Relaxed crystal structures

LiCa2Ta3O10 (I-4m2), relaxed in r2SCAN:
{"group": "I-4m2", "cell": {"a": 3.898, "c": 27.516}, "sites": [["Li", "2c", 0, 0.5, 0.25], ["Ca", "4e", 0, 0, 0.4176], ["Ta", "2a", 0, 0, 0], ["Ta", "4e", 0, 0, 0.1543], ["O", "4f", 0, 0.5, 0.0004], ["O", "4e", 0, 0, 0.0709], ["O", "4e", 0, 0, 0.219], ["O", "4f", 0, 0.5, 0.1395], ["O", "4f", 0, 0.5, 0.862]]}

CsCa2V3O10 (P4/mmm), relaxed in r2SCAN:
{"group": "P4/mmm", "cell": {"a": 3.697, "c": 14.69}, "sites": [["Cs", "1a", 0, 0, 0], ["Ca", "2g", 0, 0, 0.3587], ["V", "1d", 0.5, 0.5, 0.5], ["V", "2h", 0.5, 0.5, 0.2205], ["O", "2e", 0, 0.5, 0.5], ["O", "2h", 0.5, 0.5, 0.1098], ["O", "2h", 0.5, 0.5, 0.3759], ["O", "4i", 0, 0.5, 0.2453]]}

KBa2Ta3O10 (Amm2), relaxed in r2SCAN:
{"group": "Amm2", "cell": {"a": 3.955, "b": 3.961, "c": 31.154}, "sites": [["K", "2b", 0.5, 0, 0.7332], ["Ba", "2b", 0.5, 0, 0.5698], ["Ba", "2b", 0.5, 0, 0.423], ["Ta", "2a", 0, 0, -0.0024], ["Ta", "2a", 0, 0, 0.1438], ["Ta", "2a", 0, 0, 0.8478], ["O", "2a", 0, 0, 0.0617], ["O", "2a", 0, 0, 0.935], ["O", "2a", 0, 0, 0.2007], ["O", "2a", 0, 0, 0.7916], ["O", "2b", 0.5, 0, -0.0017], ["O", "2a", 0, 0, 0.4983], ["O", "2b", 0.5, 0, 0.1322], ["O", "2b", 0.5, 0, 0.8617], ["O", "2a", 0, 0, 0.6323], ["O", "2a", 0, 0, 0.3619]]}
